Relaxed structures from a DFT study of Al(N(CH3)2)2Cl adsorbed on Al/Sc-terminated Al3Sc(111)

They can include metastable forms and reference structures, such as a clean host or a free molecule. Learned potentials proposed many of the starting structures, and made any amorphous part.

A slab (Al49C4ClH12N2Sc16), relaxed in rev-vdW-DF2 with the first 32 atoms held:
84
Lattice="11.5808 0 0 -5.7904 10.0292 0 0 0 25" pbc="T T F"
Sc 0 0 6
Al 2.895 0 6
Sc 5.79 0 6
Al 8.686 0 6
Al -1.448 2.507 6
Al 1.448 2.507 6
Al 4.343 2.507 6
Al 7.238 2.507 6
Sc -2.895 5.015 6
Al 0 5.015 6
Sc 2.895 5.015 6
Al 5.79 5.015 6
Al -4.343 7.522 6
Al -1.448 7.522 6
Al 1.448 7.522 6
Al 4.343 7.522 6
Al 1.448 0.836 8.364
Al 4.343 0.836 8.364
Al 7.238 0.836 8.364
Al 10.133 0.836 8.364
Sc 0 3.343 8.364
Al 2.895 3.343 8.364
Sc 5.79 3.343 8.364
Al 8.686 3.343 8.364
Al -1.448 5.85 8.364
Al 1.448 5.85 8.364
Al 4.343 5.85 8.364
Al 7.238 5.85 8.364
Sc -2.895 8.358 8.364
Al 0 8.358 8.364
Sc 2.895 8.358 8.364
Al 5.79 8.358 8.364
Sc 2.891 1.678 10.714
Al 5.777 1.709 10.745
Sc 0.002 6.697 10.713
Sc 5.789 6.691 10.721
Al -1.487 9.178 10.744
Al 1.469 9.189 10.733
Al 4.322 9.193 10.749
Al 0.002 1.706 10.755
Sc 8.663 1.685 10.786
Al -1.449 4.172 10.822
Al 1.427 4.169 10.761
Al 4.377 4.163 10.76
Al 7.235 4.189 10.791
Al -2.891 6.703 10.781
Al 2.899 6.736 10.772
Al -4.317 9.185 10.756
Sc 2.925 5.014 13.045
Sc 0.005 10.019 13.001
Sc 0.001 0.014 13.057
Al 0.086 4.995 13.137
Al 2.9 9.958 13.132
Al 4.363 2.49 13.198
Al 5.804 4.964 13.155
Al -4.319 7.61 13.17
Al -1.454 7.605 13.157
Al -2.897 10.026 13.241
Al -1.406 2.545 13.261
Al 1.448 2.52 13.251
Sc -2.852 5.07 13.279
Al 1.479 7.529 13.254
Al 4.351 7.528 13.276
Al 7.148 2.49 13.621
Al 9.05 3.308 15.618
N -2.675 5.206 15.642
N 7.367 2.351 15.698
H 8.452 0.506 15.794
H -0.538 5.263 15.824
H 6.823 5.632 15.855
H -1.347 6.85 15.94
H 6.674 0.346 15.956
H 5.916 3.891 15.979
C 7.549 0.973 16.215
C -1.431 5.779 16.208
H -3.677 7 16.17
C 7.786 5.908 16.3
H 5.349 2.255 16.357
C 6.217 2.935 16.423
Cl -1.256 2.582 17.199
H 7.658 0.986 17.313
H -1.421 5.692 17.311
H 7.754 5.699 17.388
H 6.46 3.087 17.49

A slab (Al49C4ClH12N2Sc16), relaxed in rev-vdW-DF2 with the first 32 atoms held:
84
Lattice="11.5808 0 0 -5.7904 10.0292 0 0 0 25" pbc="T T F"
Sc 0 0 6
Al 2.895 0 6
Sc 5.79 0 6
Al 8.686 0 6
Al -1.448 2.507 6
Al 1.448 2.507 6
Al 4.343 2.507 6
Al 7.238 2.507 6
Sc -2.895 5.015 6
Al 0 5.015 6
Sc 2.895 5.015 6
Al 5.79 5.015 6
Al -4.343 7.522 6
Al -1.448 7.522 6
Al 1.448 7.522 6
Al 4.343 7.522 6
Al 1.448 0.836 8.364
Al 4.343 0.836 8.364
Al 7.238 0.836 8.364
Al 10.133 0.836 8.364
Sc 0 3.343 8.364
Al 2.895 3.343 8.364
Sc 5.79 3.343 8.364
Al 8.686 3.343 8.364
Al -1.448 5.85 8.364
Al 1.448 5.85 8.364
Al 4.343 5.85 8.364
Al 7.238 5.85 8.364
Sc -2.895 8.358 8.364
Al 0 8.358 8.364
Sc 2.895 8.358 8.364
Al 5.79 8.358 8.364
Sc 2.888 1.673 10.713
Sc 8.677 1.676 10.722
Al 1.423 4.156 10.744
Al 4.366 4.161 10.736
Al 2.888 6.717 10.737
Sc 5.781 6.688 10.713
Al 1.452 9.182 10.75
Al -0.007 1.719 10.767
Al 5.783 1.709 10.764
Al -1.465 4.182 10.78
Al 7.219 4.179 10.777
Al -2.887 6.7 10.824
Sc -0.002 6.662 10.789
Al -4.329 9.195 10.755
Al -1.483 9.184 10.757
Al 4.296 9.178 10.774
Sc -0.015 0.036 13.049
Sc 2.898 5.03 13.003
Al -1.422 2.562 13.149
Al 5.715 4.96 13.138
Al -4.371 7.625 13.129
Al 1.499 7.58 13.135
Sc -0.011 10.028 13.055
Al 1.462 2.536 13.204
Al 4.341 2.519 13.243
Al 7.162 2.489 13.181
Al 8.668 0.002 13.271
Sc 8.614 5.033 13.271
Al 4.329 7.549 13.26
Al -1.491 7.551 13.27
Al -2.908 10.025 13.251
Al 0.048 4.944 13.612
N 8.404 5.115 15.634
Al -1.601 6.183 15.618
N 0.066 5.198 15.688
H 7.29 6.942 15.806
H 1.13 7.055 15.79
H 9.07 3.097 15.864
H 6.314 5.45 15.915
H 2.151 5.59 15.948
H -0.551 3.173 15.969
H 7.344 3.357 16.17
C 7.283 5.91 16.19
C 1.172 6.038 16.207
C 8.35 3.8 16.301
H 1.149 3.494 16.353
C 0.128 3.91 16.415
Cl -1.606 7.637 17.209
H 7.345 5.963 17.293
H 1.108 6.123 17.305
H 8.541 3.884 17.389
H -0.129 4.046 17.48

A slab (Al49C4ClH12N2Sc16), relaxed in rev-vdW-DF2 with the first 32 atoms held:
84
Lattice="11.5808 0 0 -5.7904 10.0292 0 0 0 25" pbc="T T F"
Sc 0 0 6
Al 2.895 0 6
Sc 5.79 0 6
Al 8.686 0 6
Al -1.448 2.507 6
Al 1.448 2.507 6
Al 4.343 2.507 6
Al 7.238 2.507 6
Sc -2.895 5.015 6
Al 0 5.015 6
Sc 2.895 5.015 6
Al 5.79 5.015 6
Al -4.343 7.522 6
Al -1.448 7.522 6
Al 1.448 7.522 6
Al 4.343 7.522 6
Al 1.448 0.836 8.364
Al 4.343 0.836 8.364
Al 7.238 0.836 8.364
Al 10.133 0.836 8.364
Sc 0 3.343 8.364
Al 2.895 3.343 8.364
Sc 5.79 3.343 8.364
Al 8.686 3.343 8.364
Al -1.448 5.85 8.364
Al 1.448 5.85 8.364
Al 4.343 5.85 8.364
Al 7.238 5.85 8.364
Sc -2.895 8.358 8.364
Al 0 8.358 8.364
Sc 2.895 8.358 8.364
Al 5.79 8.358 8.364
Al 0 1.721 10.749
Sc 2.893 1.669 10.717
Sc 8.679 1.68 10.71
Sc 0.005 6.693 10.731
Al 1.468 9.198 10.741
Al 4.319 9.199 10.733
Al 5.784 1.716 10.775
Al -1.429 4.171 10.759
Al 1.428 4.163 10.764
Al 4.339 4.179 10.774
Al 7.198 4.17 10.767
Al -2.9 6.721 10.767
Al 2.891 6.713 10.792
Sc 5.769 6.703 10.789
Al -4.318 9.177 10.751
Al -1.471 9.178 10.772
Sc 0.016 0.013 13.008
Sc 8.676 5.012 13.059
Al 1.475 7.518 13.148
Sc 0.019 10.014 13.063
Al 2.921 9.987 13.123
Al -1.438 2.518 13.242
Al 1.393 2.485 13.189
Al 4.393 2.472 13.205
Al 5.783 4.923 13.176
Al -0.055 4.955 13.174
Sc 2.874 4.981 13.171
Al -4.265 7.59 13.221
Al 7.239 2.497 13.269
Al -1.449 7.525 13.257
Al -2.878 10.019 13.262
Al 4.457 7.543 13.585
Al 2.488 6.942 15.556
N 4.318 7.581 15.668
H 3.817 9.657 15.78
Cl 2.697 4.747 15.853
H 5.249 5.675 15.931
H -0.007 9.225 15.951
H 5.526 9.277 16.124
H 6.312 7.082 16.214
C 5.288 6.689 16.349
C 4.484 8.929 16.261
H 1.694 9.687 16.264
H -0.764 6.946 16.573
C 0.872 9.052 16.625
N 1.25 7.654 16.68
H 0.426 5.781 17.224
C 0.153 6.845 17.195
H 4.267 8.909 17.343
H 5.074 6.633 17.43
H 0.573 9.423 17.625
H -0.113 7.16 18.222

A slab (Al49C4ClH12N2Sc16), relaxed in rev-vdW-DF2 with the first 32 atoms held:
84
Lattice="11.5808 0 0 -5.7904 10.0292 0 0 0 25" pbc="T T F"
Sc 0 0 6
Al 2.895 0 6
Sc 5.79 0 6
Al 8.686 0 6
Al -1.448 2.507 6
Al 1.448 2.507 6
Al 4.343 2.507 6
Al 7.238 2.507 6
Sc -2.895 5.015 6
Al 0 5.015 6
Sc 2.895 5.015 6
Al 5.79 5.015 6
Al -4.343 7.522 6
Al -1.448 7.522 6
Al 1.448 7.522 6
Al 4.343 7.522 6
Al 1.448 0.836 8.364
Al 4.343 0.836 8.364
Al 7.238 0.836 8.364
Al 10.133 0.836 8.364
Sc 0 3.343 8.364
Al 2.895 3.343 8.364
Sc 5.79 3.343 8.364
Al 8.686 3.343 8.364
Al -1.448 5.85 8.364
Al 1.448 5.85 8.364
Al 4.343 5.85 8.364
Al 7.238 5.85 8.364
Sc -2.895 8.358 8.364
Al 0 8.358 8.364
Sc 2.895 8.358 8.364
Al 5.79 8.358 8.364
Al 0 1.712 10.748
Sc 8.691 1.678 10.704
Al -2.913 6.712 10.746
Sc -0.017 6.697 10.739
Sc 5.781 6.684 10.713
Al -4.347 9.184 10.723
Al 4.293 9.172 10.746
Sc 2.88 1.654 10.773
Al 5.785 1.668 10.793
Al -1.425 4.177 10.765
Al 1.414 4.164 10.761
Al 4.365 4.153 10.761
Al 7.201 4.157 10.768
Al 2.888 6.714 10.756
Al -1.47 9.182 10.839
Al 1.453 9.198 10.769
Sc 11.56 0.009 13.001
Sc -2.891 5.04 13.051
Sc 2.902 5.007 13.05
Al 1.533 7.506 13.138
Al -4.315 7.572 13.113
Al -1.45 2.538 13.248
Al 1.357 2.545 13.212
Al 4.411 2.545 13.164
Al 7.26 2.574 13.188
Al 4.337 7.524 13.248
Al 2.944 9.999 13.152
Sc 5.855 0.001 13.271
Al -0.009 5.004 13.259
Al 5.794 5.007 13.254
Al -1.446 7.542 13.255
Al 2.809 0.076 13.577
Al -1.361 8.93 15.609
N 0.249 9.939 15.652
N -2.985 9.992 15.661
H 1.272 8.06 15.838
H -4.15 8.202 15.832
H 3.518 1.966 15.852
H 5.468 1.956 15.893
H 2.315 9.5 15.966
H -5.084 9.727 15.952
H 7.175 1.612 16.206
C 1.321 9.089 16.226
C -4.13 9.23 16.218
C 6.149 1.217 16.328
C 2.811 1.28 16.335
H 1.809 1.738 16.264
Cl -1.451 7.452 17.174
H 1.237 9.039 17.327
H -4.058 9.181 17.317
H 5.948 1.133 17.415
H 3.073 1.18 17.403

A slab (Al49C4ClH12N2Sc16), relaxed in rev-vdW-DF2 with the first 32 atoms held:
84
Lattice="11.5808 0 0 -5.7904 10.0292 0 0 0 25" pbc="T T F"
Sc 0 0 6
Al 2.895 0 6
Sc 5.79 0 6
Al 8.686 0 6
Al -1.448 2.507 6
Al 1.448 2.507 6
Al 4.343 2.507 6
Al 7.238 2.507 6
Sc -2.895 5.015 6
Al 0 5.015 6
Sc 2.895 5.015 6
Al 5.79 5.015 6
Al -4.343 7.522 6
Al -1.448 7.522 6
Al 1.448 7.522 6
Al 4.343 7.522 6
Al 1.448 0.836 8.364
Al 4.343 0.836 8.364
Al 7.238 0.836 8.364
Al 10.133 0.836 8.364
Sc 0 3.343 8.364
Al 2.895 3.343 8.364
Sc 5.79 3.343 8.364
Al 8.686 3.343 8.364
Al -1.448 5.85 8.364
Al 1.448 5.85 8.364
Al 4.343 5.85 8.364
Al 7.238 5.85 8.364
Sc -2.895 8.358 8.364
Al 0 8.358 8.364
Sc 2.895 8.358 8.364
Al 5.79 8.358 8.364
Al 5.785 1.712 10.746
Sc 8.676 1.678 10.705
Al -2.884 6.712 10.746
Sc 0.002 6.68 10.706
Sc 5.804 6.699 10.742
Al -1.454 9.181 10.728
Al 1.485 9.173 10.739
Al 0 1.669 10.794
Sc 2.901 1.654 10.775
Al -1.42 4.159 10.762
Al 1.412 4.15 10.766
Al 4.368 4.167 10.758
Al 7.209 4.175 10.769
Al 2.896 6.715 10.755
Al -4.332 9.188 10.83
Al 4.325 9.194 10.775
Sc 5.807 0.011 12.999
Sc 2.887 5.007 13.048
Sc -2.901 5.041 13.051
Al 4.26 7.494 13.147
Al -1.464 7.558 13.122
Al 1.378 2.544 13.174
Al -1.466 2.582 13.18
Al 4.434 2.553 13.198
Al 1.454 7.533 13.232
Al -4.339 7.557 13.245
Al 2.833 9.999 13.157
Sc 11.514 0.002 13.272
Al 7.242 2.528 13.262
Al -0.015 5.01 13.253
Al 5.786 5.01 13.259
Al 2.964 0.084 13.563
Al -4.414 8.936 15.601
N -2.797 10.009 15.65
N 5.547 9.928 15.654
H 2.259 1.975 15.84
H 4.549 8.036 15.841
H -1.615 8.231 15.827
H 0.304 1.951 15.896
H -0.695 9.767 15.935
H 3.488 9.462 15.973
H 10.183 1.587 16.212
H 3.975 1.77 16.238
C 4.487 9.064 16.23
C -1.643 9.261 16.206
C -0.367 1.204 16.332
C 2.978 1.299 16.319
Cl -4.303 7.45 17.16
H 4.576 9.014 17.331
H -1.71 9.217 17.306
H -0.162 1.122 17.418
H 2.727 1.2 17.389
